Relaxed surfaces of ScBr2 (P-3m1)

Miller indices refer to the conventional cell with roughly a = 3.8 Å, c = 6.7 Å. A slab's termination, or an adsorbate's site, needn't be the most stable one. Unless it was free, the lattice is the bulk crystal's, which may come from another functional.

A (0001) slab (8 Br and 4 Sc atoms), relaxed in r2SCAN+D4 with the first 4 atoms held:
12
Lattice="3.7288 0 0 0 6.5189 0 0 0 24.7689" pbc="T T F"
Br 0 2.124 10.755
Br 1.864 5.383 10.755
Br 1.864 1.02 14.014
Br 0 4.279 14.014
Br 1.864 1.059 7.45
Br 0 4.318 7.45
Sc 1.864 3.221 9.102
Sc 0 6.48 9.102
Sc 1.864 3.182 15.667
Sc 0 6.442 15.667
Br 0 2.085 17.319
Br 1.864 5.344 17.319
